Relaxed structures from a DFT study of the aqueous cleavage of the Si-C bond of Si(OSiH3)2(OH)-CH3 (a cluster model of a low-k organosilicate) by F⁻; 3 further explicit waters

They can include metastable forms and fragments. Learned potentials proposed many of the starting structures.

The reactants' complex (1 C, 1 F, 16 H, 6 O and 3 Si atoms, charge -1, singlet), relaxed in B3LYP-D4 in a continuum of water:
27
pbc="F F F"
O -0.615 -2.069 -0.143
Si -1.233 -0.582 -0.345
O -0.778 0.405 0.909
Si -1.147 0.697 2.494
O -0.584 0.117 -1.679
Si -0.442 1.471 -2.599
C -3.069 -0.674 -0.46
F 1.844 -2.337 0.255
O 2.787 -0.52 -1.334
O 1.878 1.482 0.361
O 2.397 -0.703 2.273
H 0.383 -2.189 0.017
H -0.164 1.674 3.01
H -2.516 1.261 2.592
H -1.079 -0.558 3.279
H -1.495 1.471 -3.644
H -0.587 2.685 -1.76
H 0.89 1.468 -3.245
H -3.377 -1.307 -1.307
H -3.501 -1.1 0.461
H -3.497 0.331 -0.607
H 2.468 -1.267 -0.752
H 3.753 -0.595 -1.336
H 2.227 0.832 -0.295
H 0.948 1.219 0.487
H 2.319 0.15 1.807
H 2.189 -1.362 1.564

The products' complex (1 C, 1 F, 16 H, 6 O and 3 Si atoms, charge -1, singlet), relaxed in B3LYP-D4 in a continuum of water:
27
pbc="F F F"
O 1.211 1.306 0.609
Si 0.964 1.589 -0.915
O 1.441 0.401 -1.929
Si 1.406 -1.149 -2.458
O -0.57 2 -1.302
Si -2.172 1.659 -1.367
C -1.201 -1.645 0.279
F 1.823 2.871 -1.432
O 0.397 -0.878 3.579
O 2.326 -0.897 1.53
O -0.673 1.468 2.447
H 1.104 -1.001 2.905
H 2.443 -1.302 -3.507
H 1.694 -2.084 -1.343
H 0.075 -1.466 -3.029
H -2.687 1.334 -0.014
H -2.416 0.51 -2.272
H -2.877 2.856 -1.886
H -0.68 -2.581 0.521
H -1.554 -1.68 -0.762
H -2.059 -1.513 0.953
H -0.065 -0.07 3.262
H -0.509 -0.803 0.408
H 1.922 -0.07 1.125
H 2.165 -1.597 0.879
H -1.52 1.3 2.01
H 0.01 1.44 1.709

An intermediate (1 C, 1 F, 16 H, 6 O and 3 Si atoms, charge -1, singlet), relaxed in B3LYP-D4 in a continuum of water:
27
pbc="F F F"
O 0.795 1.425 -0.658
Si 1.131 -0.236 -0.569
O -0.56 -0.505 -0.07
Si -1.133 -1.12 1.331
O 1.656 -0.907 0.888
Si 3.121 -1.106 1.594
C 0.962 -1.329 -2.081
F 2.834 0.158 -0.943
O -0.885 2.768 1.087
O -2.443 0.42 -1.731
O -3.483 2.027 0.235
H -0.306 2.264 0.471
H -2.619 -1.083 1.247
H -0.738 -0.342 2.533
H -0.739 -2.539 1.544
H 2.884 -1.799 2.886
H 3.792 0.187 1.882
H 4.031 -1.951 0.779
H 0.713 -2.355 -1.763
H 0.12 -0.982 -2.703
H 1.865 -1.368 -2.707
H -1.799 2.519 0.828
H 1.575 1.947 -0.896
H -1.705 0.065 -1.163
H -2.004 0.978 -2.391
H -3.887 1.421 0.874
H -3.179 1.443 -0.505

A reactant or product on its own (1 C, 10 H, 3 O and 3 Si atoms, singlet), relaxed in B3LYP-D4 in a continuum of water:
17
pbc="F F F"
C -2.37 0.268 -0.592
Si -0.568 0.614 -0.525
O -0.275 1.961 -1.425
O 0.326 -0.616 -1.134
Si 1.053 -2.071 -0.889
O -0.092 0.852 1.025
Si 1.154 0.907 2.098
H -2.609 -0.626 0.006
H -2.947 1.116 -0.19
H -2.694 0.088 -1.629
H 0.64 2.259 -1.546
H 2.512 -1.926 -1.109
H 0.805 -2.539 0.496
H 0.502 -3.053 -1.853
H 1.724 2.275 2.136
H 0.633 0.546 3.437
H 2.209 -0.055 1.694

A reactant or product on its own (1 F, 7 H, 3 O and 3 Si atoms, singlet), relaxed in B3LYP-D4 in a continuum of water:
14
pbc="F F F"
O -0.036 1.935 1.683
Si -0.696 0.693 0.876
F -2.232 0.541 1.327
O 0.033 -0.699 1.204
Si 0.593 -2.206 0.819
O -0.705 1.048 -0.687
Si 0.006 1.162 -2.175
H 0.151 1.854 2.631
H -0.295 -3.216 1.436
H 1.966 -2.336 1.355
H 0.599 -2.362 -0.654
H 0.377 2.574 -2.418
H -0.974 0.709 -3.186
H 1.213 0.304 -2.208
